Relaxed surfaces of CNHf2 (R-3m)

Miller indices refer to the conventional cell with roughly a = 3.2 Å, c = 15.8 Å. A slab's termination, or an adsorbate's site, needn't be the most stable one. Unless it was free, the lattice is the bulk crystal's, which may come from another functional.

A (10-14) slab (4 C, 8 Hf and 4 N atoms), relaxed in r2SCAN:
16
Lattice="3.2422 0 0 0 6.4867 0 0 0 21.9044" pbc="T T F"
N 1.621 1.631 7.528
C 1.621 4.85 7.498
Hf 0 3.255 7.631
Hf 0 6.473 7.609
N 0 3.242 9.735
Hf 1.621 4.894 9.846
C 0 6.483 9.761
Hf 1.621 1.593 9.852
Hf 0 0.028 12.053
C 1.621 1.624 12.144
Hf 0 3.214 12.058
N 1.621 4.866 12.17
Hf 1.621 1.635 14.296
Hf 1.621 4.853 14.274
C 0 3.257 14.406
N 0 6.476 14.377

A (10-14) slab with H added as an adsorbate (8 C, 1 H, 16 Hf and 8 N atoms), relaxed in r2SCAN with the first 16 atoms held:
33
Lattice="6.4843 0 0 0 6.4867 0 0 0 21.9044" pbc="T T F"
C 1.621 4.85 6.248
C 4.863 4.85 6.248
N 1.621 1.631 6.278
N 4.863 1.631 6.278
Hf 0 3.255 6.381
Hf 3.242 3.255 6.381
Hf 0 6.473 6.359
Hf 3.242 6.473 6.359
N 0 3.242 8.485
N 3.242 3.242 8.485
C 0 6.483 8.511
C 3.242 6.483 8.511
Hf 1.621 1.593 8.602
Hf 4.863 1.593 8.602
Hf 1.621 4.894 8.596
Hf 4.863 4.894 8.596
Hf 0.018 0.004 10.819
Hf 3.224 0.004 10.819
Hf 0.023 3.232 10.84
Hf 3.219 3.232 10.84
C 1.621 1.625 10.9
C 4.863 1.626 10.881
N 1.621 4.858 10.876
N 4.863 4.858 10.929
Hf 4.863 1.621 13.037
Hf 4.863 4.846 13.046
Hf 1.621 1.617 13.066
C 3.248 3.242 13.147
C 6.478 3.242 13.147
N 3.259 6.481 13.091
N 6.468 6.481 13.091
Hf 1.621 4.85 13.309
H 1.621 5.148 15.164

A (10-14) slab with H added as an adsorbate (8 C, 1 H, 16 Hf and 8 N atoms), relaxed in r2SCAN with the first 16 atoms held:
33
Lattice="6.4843 0 0 0 6.4867 0 0 0 21.9044" pbc="T T F"
C 1.621 4.85 6.248
C 4.863 4.85 6.248
N 1.621 1.631 6.278
N 4.863 1.631 6.278
Hf 0 3.255 6.381
Hf 3.242 3.255 6.381
Hf 0 6.473 6.359
Hf 3.242 6.473 6.359
N 0 3.242 8.485
N 3.242 3.242 8.485
C 0 6.483 8.511
C 3.242 6.483 8.511
Hf 1.621 1.593 8.602
Hf 4.863 1.593 8.602
Hf 1.621 4.894 8.596
Hf 4.863 4.894 8.596
Hf 0 0.03 10.796
Hf 3.242 0.027 10.78
Hf 0 3.221 10.794
Hf 3.242 3.208 10.793
C 1.618 1.626 10.893
C 4.866 1.626 10.893
N 1.621 4.864 10.912
N 4.863 4.864 10.912
Hf 1.649 1.6 13.027
Hf 4.835 1.6 13.027
Hf 1.662 4.879 12.991
Hf 4.822 4.879 12.991
N 0 6.458 13.139
N 3.242 6.465 13.144
C 0 3.23 13.23
C 3.242 3.252 13.166
H 0 3.596 14.295

A (10-14) slab with N added as an adsorbate (8 C, 16 Hf and 9 N atoms), relaxed in r2SCAN with the first 16 atoms held:
33
Lattice="6.4843 0 0 0 6.4867 0 0 0 21.9044" pbc="T T F"
C 1.621 4.85 6.248
C 4.863 4.85 6.248
N 1.621 1.631 6.278
N 4.863 1.631 6.278
Hf 0 3.255 6.381
Hf 3.242 3.255 6.381
Hf 0 6.473 6.359
Hf 3.242 6.473 6.359
N 0 3.242 8.485
N 3.242 3.242 8.485
C 0 6.483 8.511
C 3.242 6.483 8.511
Hf 1.621 1.593 8.602
Hf 4.863 1.593 8.602
Hf 1.621 4.894 8.596
Hf 4.863 4.894 8.596
Hf -0.001 0.011 10.812
Hf 3.241 3.227 10.822
Hf 3.241 6.486 10.795
C 1.617 1.623 10.887
C 4.865 1.623 10.887
Hf -0.001 3.234 10.889
N 1.632 4.854 10.903
N 4.851 4.854 10.903
Hf 1.651 1.579 13.021
Hf 4.829 1.579 13.021
N 6.483 0.044 13.061
C 6.482 3.197 13.096
Hf 1.6 4.833 13.134
Hf 4.88 4.833 13.134
N 3.24 6.444 13.146
C 3.24 3.232 13.155
N 6.482 3.983 14.288
